Relaxed structures from a DFT study of interstitial F at the Lomer edge dislocation in Si (Fd-3m)

They can include metastable forms and reference structures, such as a clean host or a free molecule. Learned potentials proposed many of the starting structures, and made any amorphous part.

The defect in the dipole's cell (FSi560, charge -1), relaxed in r2SCAN:
561
Lattice="19.118 -19.3038 -1.9265 19.1181 19.3038 1.9234 0 0 15.3992" pbc="T T T"
Si 19.217 -17.247 -0.005
Si 21.23 -15.863 -0.004
Si 17.413 -15.833 -0.007
Si 15.9 -11.677 -0.003
Si 19.637 -11.737 -0.003
Si 23.478 -11.732 -0.004
Si 12.125 -11.558 -0.003
Si 25.457 -10.366 -0.004
Si 14.051 -10.295 -0.003
Si 17.79 -10.317 -0.002
Si 21.561 -10.344 -0.004
Si 8.277 -6.473 -0.001
Si 12.121 -6.472 -0.001
Si 15.833 -6.309 -0.002
Si 19.539 -6.194 -0.004
Si 23.395 -6.173 -0.007
Si 27.349 -6.038 -0.003
Si 31.27 -6.036 -0.002
Si 10.198 -5.239 -0.001
Si 6.494 -5.024 -0.001
Si 13.904 -5.022 -0.001
Si 17.587 -4.814 -0.003
Si 21.401 -4.802 -0.004
Si 25.285 -4.747 -0.009
Si 33.338 -4.746 -0.007
Si 29.311 -4.57 -0.002
Si 9.012 -1.245 -0.001
Si 11.394 -1.242 0
Si 5.42 -0.765 -0.001
Si 14.986 -0.763 -0.002
Si 1.55 -0.709 -0.001
Si 18.846 -0.712 -0.002
Si 22.701 -0.679 -0.004
Si 35.915 -0.667 -0.005
Si 26.633 -0.555 -0.006
Si 31.975 -0.545 -0.008
Si 18.889 -18.59 1.923
Si 17.591 -14.481 1.922
Si 21.405 -14.494 1.922
Si 19.542 -13.103 1.922
Si 23.406 -13.134 1.921
Si 15.836 -12.989 1.923
Si 10.195 -9.012 1.924
Si 14.053 -9.011 1.923
Si 17.79 -8.981 1.923
Si 21.558 -8.955 1.921
Si 25.453 -8.932 1.921
Si 29.311 -8.923 1.922
Si 8.262 -7.749 1.925
Si 12.129 -7.748 1.924
Si 15.897 -7.623 1.923
Si 19.636 -7.561 1.922
Si 23.476 -7.57 1.921
Si 27.379 -7.482 1.922
Si 10.201 -3.993 1.924
Si 6.59 -3.723 1.924
Si 13.814 -3.72 1.924
Si 17.395 -3.459 1.921
Si 21.211 -3.434 1.921
Si 25.144 -3.355 1.913
Si 33.475 -3.351 1.917
Si 29.305 -3.105 1.927
Si 8.512 -2.478 1.923
Si 11.89 -2.478 1.925
Si 4.994 -2.099 1.925
Si 15.412 -2.097 1.923
Si 19.204 -2.053 1.925
Si 23.055 -2.025 1.919
Si 35.581 -2.02 1.919
Si 27.034 -1.91 1.911
Si 31.587 -1.902 1.91
Si 7.95 1.896 1.924
Si 12.449 1.897 1.924
Si 3.952 2.023 1.923
Si 16.434 2.028 1.924
Si 20.274 2.06 1.922
Si 24.05 2.115 1.906
Si 34.549 2.112 1.906
Si 27.565 2.494 1.869
Si 31.035 2.499 1.869
Si 10.202 3.113 1.924
Si 6.056 3.344 1.923
Si 14.34 3.348 1.925
Si 18.274 3.442 1.924
Si 22.078 3.471 1.919
Si 25.645 3.744 1.906
Si 32.958 3.745 1.909
Si 8.262 7.485 1.923
Si 12.128 7.486 1.924
Si 16.026 7.574 1.925
Si 19.864 7.569 1.924
Si 23.601 7.625 1.922
Si 27.375 7.745 1.921
Si 10.197 8.931 1.924
Si 14.052 8.939 1.925
Si 17.944 8.962 1.925
Si 21.712 8.987 1.924
Si 25.449 9.007 1.922
Si 29.309 9.009 1.923
Si 23.684 12.992 1.922
Si 16.112 13.135 1.923
Si 19.977 13.11 1.923
Si 18.113 14.498 1.922
Si 21.931 14.486 1.923
Si 29.299 3.962 1.961
Si 21.23 -15.863 3.848
Si 15.9 -11.677 3.85
Si 19.636 -11.737 3.848
Si 23.478 -11.732 3.846
Si 25.457 -10.366 3.846
Si 14.051 -10.295 3.85
Si 17.79 -10.316 3.848
Si 21.56 -10.344 3.846
Si 8.277 -6.473 3.849
Si 12.121 -6.472 3.849
Si 15.833 -6.309 3.849
Si 19.538 -6.194 3.847
Si 23.397 -6.169 3.846
Si 27.346 -6.038 3.846
Si 31.271 -6.035 3.847
Si 10.198 -5.239 3.849
Si 6.494 -5.024 3.849
Si 13.904 -5.022 3.849
Si 17.586 -4.814 3.847
Si 21.4 -4.801 3.847
Si 25.288 -4.741 3.845
Si 33.336 -4.741 3.848
Si 29.309 -4.572 3.847
Si 9.013 -1.246 3.849
Si 11.394 -1.244 3.85
Si 5.427 -0.766 3.85
Si 14.98 -0.764 3.848
Si 1.57 -0.712 3.85
Si 18.826 -0.714 3.848
Si 22.657 -0.684 3.847
Si 35.97 -0.677 3.847
Si 26.447 -0.645 3.846
Si 32.154 -0.623 3.848
Si 7.559 0.545 3.849
Si 12.847 0.55 3.849
F 29.305 0.605 3.847
Si 3.624 0.669 3.849
Si 16.777 0.681 3.85
Si 20.619 0.723 3.849
Si 24.414 0.799 3.849
Si 34.2 0.787 3.846
Si 27.621 1.285 3.847
Si 30.953 1.292 3.847
Si 10.198 4.575 3.849
Si 6.18 4.742 3.848
Si 21.902 4.82 3.85
Si 25.588 5.026 3.848
Si 33.023 5.03 3.847
Si 29.305 5.253 3.847
Si 8.24 6.039 3.849
Si 12.156 6.042 3.85
Si 23.658 6.312 3.848
Si 27.374 6.473 3.848
Si 31.236 6.474 3.847
Si 21.718 10.323 3.849
Si 25.456 10.291 3.848
Si 16.032 11.738 3.85
Si 19.874 11.744 3.849
Si 23.611 11.68 3.848
Si 12.129 11.824 3.849
Si 22.126 15.842 3.848
Si 18.302 15.868 3.848
Si 20.319 17.251 3.848
Si 19.217 -17.247 3.851
Si 17.412 -15.832 3.852
Si 12.125 -11.558 3.851
Si 14.212 4.745 3.85
Si 18.095 4.81 3.85
Si 16.101 6.175 3.851
Si 19.956 6.204 3.85
Si 14.052 10.374 3.85
Si 17.949 10.351 3.85
Si 29.299 3.961 5.733
Si 18.859 -18.591 5.774
Si 17.593 -14.479 5.777
Si 21.406 -14.493 5.774
Si 19.543 -13.102 5.774
Si 23.407 -13.134 5.772
Si 15.84 -12.984 5.779
Si 10.195 -9.014 5.774
Si 14.053 -9.01 5.774
Si 17.789 -8.981 5.774
Si 21.558 -8.955 5.771
Si 25.453 -8.932 5.771
Si 29.311 -8.923 5.772
Si 8.262 -7.749 5.774
Si 12.128 -7.748 5.774
Si 15.898 -7.622 5.774
Si 19.635 -7.561 5.772
Si 23.476 -7.57 5.771
Si 27.379 -7.482 5.771
Si 10.201 -3.993 5.774
Si 6.59 -3.723 5.775
Si 13.814 -3.72 5.774
Si 17.395 -3.46 5.773
Si 21.211 -3.434 5.771
Si 25.145 -3.355 5.777
Si 33.476 -3.351 5.779
Si 29.304 -3.104 5.767
Si 8.512 -2.478 5.774
Si 11.89 -2.478 5.775
Si 4.994 -2.099 5.775
Si 15.412 -2.097 5.774
Si 19.203 -2.054 5.772
Si 23.055 -2.025 5.775
Si 35.58 -2.019 5.775
Si 27.034 -1.91 5.782
Si 31.587 -1.901 5.785
Si 7.95 1.896 5.774
Si 12.449 1.897 5.775
Si 3.952 2.023 5.775
Si 16.434 2.029 5.776
Si 20.273 2.06 5.776
Si 24.05 2.115 5.791
Si 34.549 2.112 5.787
Si 27.565 2.494 5.825
Si 31.035 2.498 5.826
Si 10.202 3.113 5.775
Si 6.056 3.344 5.774
Si 14.34 3.348 5.776
Si 18.274 3.442 5.777
Si 22.077 3.472 5.781
Si 25.645 3.744 5.789
Si 32.958 3.745 5.786
Si 8.262 7.485 5.773
Si 12.128 7.485 5.775
Si 16.027 7.574 5.776
Si 19.864 7.569 5.776
Si 23.601 7.625 5.774
Si 27.375 7.746 5.775
Si 10.197 8.93 5.774
Si 14.053 8.938 5.775
Si 17.944 8.962 5.776
Si 21.712 8.987 5.773
Si 25.449 9.007 5.774
Si 29.309 9.009 5.771
Si 23.684 12.993 5.773
Si 16.11 13.138 5.775
Si 19.976 13.11 5.774
Si 18.113 14.5 5.774
Si 21.931 14.487 5.773
Si 19.207 -17.248 7.699
Si 21.224 -15.865 7.697
Si 17.398 -15.84 7.698
Si 15.901 -11.675 7.703
Si 19.637 -11.736 7.698
Si 23.478 -11.731 7.697
Si 12.119 -11.567 7.694
Si 25.457 -10.366 7.696
Si 14.046 -10.302 7.695
Si 17.791 -10.315 7.7
Si 21.561 -10.344 7.696
Si 8.277 -6.474 7.7
Si 12.12 -6.472 7.699
Si 15.832 -6.31 7.7
Si 19.539 -6.194 7.696
Si 23.395 -6.173 7.698
Si 27.348 -6.038 7.695
Si 31.27 -6.036 7.697
Si 10.198 -5.24 7.699
Si 6.494 -5.025 7.699
Si 13.904 -5.022 7.699
Si 17.586 -4.815 7.698
Si 21.401 -4.802 7.696
Si 25.285 -4.747 7.7
Si 33.338 -4.746 7.703
Si 29.31 -4.569 7.696
Si 9.012 -1.245 7.699
Si 11.394 -1.242 7.7
Si 5.42 -0.765 7.7
Si 14.986 -0.763 7.698
Si 1.55 -0.709 7.7
Si 18.846 -0.712 7.698
Si 22.701 -0.679 7.698
Si 35.915 -0.667 7.699
Si 26.633 -0.555 7.7
Si 31.976 -0.545 7.703
Si 7.555 0.545 7.699
Si 12.851 0.549 7.699
Si 3.613 0.669 7.699
Si 16.787 0.68 7.7
Si 20.647 0.72 7.699
Si 24.497 0.771 7.702
Si 34.11 0.769 7.702
Si 28.109 1.22 7.712
Si 30.494 1.224 7.714
Si 10.198 4.575 7.699
Si 6.18 4.742 7.699
Si 14.212 4.745 7.701
Si 18.094 4.811 7.702
Si 21.899 4.824 7.705
Si 25.581 5.038 7.713
Si 33.03 5.038 7.711
Si 29.304 5.206 7.678
Si 8.24 6.039 7.699
Si 12.156 6.042 7.7
Si 16.1 6.176 7.702
Si 19.953 6.206 7.703
Si 23.652 6.319 7.704
Si 27.389 6.458 7.692
Si 31.221 6.457 7.69
Si 21.719 10.322 7.699
Si 25.456 10.292 7.699
Si 14.052 10.374 7.699
Si 17.949 10.352 7.701
Si 16.032 11.738 7.7
Si 19.874 11.743 7.699
Si 23.611 11.68 7.699
Si 12.129 11.824 7.699
Si 22.126 15.842 7.7
Si 18.301 15.868 7.7
Si 20.319 17.251 7.698
Si 18.855 -18.593 9.623
Si 17.587 -14.483 9.622
Si 21.403 -14.494 9.622
Si 19.539 -13.105 9.621
Si 23.405 -13.134 9.621
Si 15.828 -12.996 9.623
Si 10.196 -9.014 9.624
Si 14.048 -9.018 9.623
Si 17.791 -8.978 9.623
Si 21.558 -8.955 9.622
Si 25.454 -8.931 9.621
Si 29.311 -8.923 9.622
Si 8.263 -7.75 9.624
Si 12.128 -7.749 9.624
Si 15.893 -7.628 9.623
Si 19.637 -7.559 9.621
Si 23.476 -7.572 9.622
Si 27.38 -7.481 9.621
Si 10.201 -3.993 9.624
Si 6.589 -3.722 9.624
Si 13.814 -3.72 9.624
Si 17.397 -3.458 9.622
Si 21.215 -3.435 9.621
Si 25.154 -3.345 9.621
Si 33.464 -3.341 9.623
Si 29.304 -3.108 9.621
Si 8.512 -2.478 9.623
Si 11.89 -2.478 9.625
Si 4.992 -2.099 9.624
Si 15.414 -2.098 9.623
Si 19.208 -2.054 9.623
Si 23.059 -2.027 9.622
Si 35.571 -2.021 9.623
Si 27.051 -1.901 9.623
Si 31.565 -1.898 9.624
Si 7.949 1.896 9.624
Si 12.451 1.897 9.624
Si 3.947 2.022 9.624
Si 16.439 2.028 9.624
Si 20.285 2.058 9.624
Si 24.074 2.102 9.625
Si 34.53 2.103 9.625
Si 27.611 2.474 9.627
Si 30.996 2.476 9.628
Si 10.202 3.112 9.624
Si 6.054 3.343 9.623
Si 14.343 3.347 9.626
Si 18.281 3.44 9.626
Si 22.094 3.463 9.626
Si 25.683 3.715 9.623
Si 32.923 3.717 9.623
Si 29.303 3.984 9.621
Si 8.262 7.486 9.623
Si 12.127 7.486 9.625
Si 16.026 7.575 9.626
Si 19.863 7.57 9.627
Si 23.599 7.628 9.628
Si 27.382 7.737 9.619
Si 10.197 8.931 9.624
Si 14.052 8.939 9.625
Si 17.944 8.963 9.627
Si 21.711 8.989 9.626
Si 25.455 9.001 9.62
Si 29.31 9.008 9.622
Si 23.685 12.991 9.624
Si 16.111 13.136 9.627
Si 19.976 13.111 9.624
Si 18.113 14.499 9.625
Si 21.931 14.486 9.625
Si 19.207 -17.248 11.546
Si 21.224 -15.865 11.546
Si 17.398 -15.84 11.545
Si 15.901 -11.675 11.543
Si 19.636 -11.737 11.545
Si 23.478 -11.731 11.545
Si 25.458 -10.366 11.546
Si 17.791 -10.315 11.545
Si 21.56 -10.346 11.545
Si 8.277 -6.474 11.549
Si 12.12 -6.472 11.548
Si 15.832 -6.31 11.547
Si 19.539 -6.194 11.546
Si 23.399 -6.17 11.545
Si 27.348 -6.037 11.546
Si 31.27 -6.034 11.547
Si 10.198 -5.24 11.549
Si 6.494 -5.024 11.549
Si 13.904 -5.022 11.549
Si 17.587 -4.815 11.546
Si 21.402 -4.802 11.546
Si 25.289 -4.74 11.545
Si 33.334 -4.739 11.548
Si 29.309 -4.571 11.547
Si 9.012 -1.245 11.548
Si 11.394 -1.242 11.549
Si 5.418 -0.765 11.549
Si 14.987 -0.764 11.548
Si 1.546 -0.709 11.549
Si 18.847 -0.713 11.548
Si 22.708 -0.678 11.546
Si 35.908 -0.667 11.547
Si 26.643 -0.553 11.546
Si 31.962 -0.545 11.547
Si 7.553 0.545 11.549
Si 12.851 0.549 11.549
Si 3.611 0.668 11.549
Si 16.788 0.68 11.549
Si 20.65 0.718 11.549
Si 24.508 0.768 11.548
Si 34.1 0.766 11.546
Si 28.109 1.232 11.546
Si 30.494 1.236 11.547
Si 10.198 4.575 11.549
Si 6.179 4.742 11.548
Si 14.213 4.745 11.55
Si 18.098 4.81 11.55
Si 21.907 4.818 11.549
Si 25.597 5.019 11.547
Si 33.016 5.021 11.547
Si 29.306 5.235 11.547
Si 8.24 6.039 11.548
Si 12.157 6.042 11.549
Si 19.959 6.202 11.55
Si 23.665 6.306 11.548
Si 27.383 6.466 11.547
Si 31.229 6.467 11.547
Si 21.717 10.326 11.549
Si 25.46 10.285 11.548
Si 14.051 10.374 11.55
Si 19.873 11.746 11.549
Si 23.615 11.675 11.548
Si 12.129 11.825 11.549
Si 22.122 15.844 11.548
Si 18.295 15.87 11.549
Si 20.313 17.251 11.548
Si 12.119 -11.567 11.553
Si 14.046 -10.302 11.551
Si 16.102 6.175 11.55
Si 17.948 10.353 11.551
Si 16.031 11.737 11.551
Si 18.859 -18.591 13.471
Si 17.593 -14.479 13.467
Si 21.406 -14.493 13.47
Si 19.543 -13.103 13.47
Si 23.407 -13.134 13.47
Si 15.841 -12.984 13.467
Si 10.195 -9.014 13.474
Si 14.053 -9.01 13.472
Si 17.789 -8.982 13.472
Si 21.558 -8.956 13.469
Si 25.454 -8.932 13.471
Si 29.312 -8.923 13.471
Si 8.262 -7.75 13.474
Si 12.128 -7.748 13.473
Si 15.898 -7.623 13.472
Si 19.636 -7.562 13.471
Si 23.476 -7.572 13.469
Si 27.38 -7.481 13.471
Si 10.201 -3.993 13.474
Si 6.589 -3.722 13.473
Si 13.815 -3.719 13.473
Si 17.397 -3.459 13.471
Si 21.215 -3.434 13.471
Si 25.154 -3.345 13.469
Si 33.464 -3.341 13.472
Si 29.304 -3.108 13.473
Si 8.512 -2.478 13.473
Si 11.89 -2.478 13.474
Si 4.992 -2.099 13.474
Si 15.414 -2.097 13.473
Si 19.207 -2.054 13.472
Si 23.059 -2.026 13.472
Si 35.57 -2.021 13.471
Si 27.051 -1.901 13.47
Si 31.565 -1.898 13.47
Si 7.949 1.896 13.473
Si 12.451 1.897 13.474
Si 3.947 2.022 13.473
Si 16.439 2.028 13.474
Si 20.285 2.058 13.472
Si 24.074 2.102 13.471
Si 34.53 2.103 13.468
Si 27.611 2.474 13.466
Si 30.996 2.476 13.467
Si 10.202 3.112 13.474
Si 6.054 3.344 13.472
Si 14.343 3.347 13.475
Si 18.28 3.441 13.474
Si 22.095 3.463 13.474
Si 25.683 3.714 13.471
Si 32.923 3.717 13.47
Si 29.303 3.984 13.473
Si 8.263 7.485 13.473
Si 12.128 7.486 13.474
Si 16.026 7.574 13.474
Si 19.864 7.569 13.472
Si 23.6 7.627 13.467
Si 27.382 7.737 13.476
Si 10.197 8.93 13.473
Si 14.052 8.938 13.474
Si 17.944 8.961 13.474
Si 21.711 8.988 13.47
Si 25.455 9.001 13.475
Si 29.31 9.008 13.472
Si 23.684 12.992 13.471
Si 16.108 13.14 13.475
Si 19.975 13.111 13.474
Si 18.111 14.5 13.474
Si 21.93 14.486 13.472
Si 7.555 0.545 15.398
Si 12.851 0.549 15.399
Si 3.613 0.669 15.398
Si 16.787 0.68 15.399
Si 20.647 0.72 15.398
Si 24.497 0.771 15.394
Si 34.11 0.77 15.39
Si 28.109 1.22 15.38
Si 30.494 1.224 15.381
Si 10.198 4.575 15.398
Si 6.18 4.742 15.397
Si 14.212 4.745 15.399
Si 18.094 4.811 15.398
Si 21.899 4.823 15.394
Si 25.581 5.038 15.381
Si 33.03 5.038 15.382
Si 29.304 5.206 15.416
Si 8.24 6.039 15.398
Si 12.156 6.042 15.399
Si 16.1 6.176 15.399
Si 19.954 6.206 15.397
Si 23.652 6.318 15.392
Si 27.389 6.458 15.403
Si 31.221 6.457 15.403
Si 21.719 10.322 15.397
Si 25.456 10.292 15.396
Si 14.052 10.373 15.398
Si 17.949 10.351 15.399
Si 16.032 11.736 15.398
Si 19.874 11.743 15.398
Si 23.611 11.679 15.396
Si 12.129 11.824 15.398
Si 22.123 15.843 15.397
Si 18.295 15.87 15.398
Si 20.313 17.25 15.397
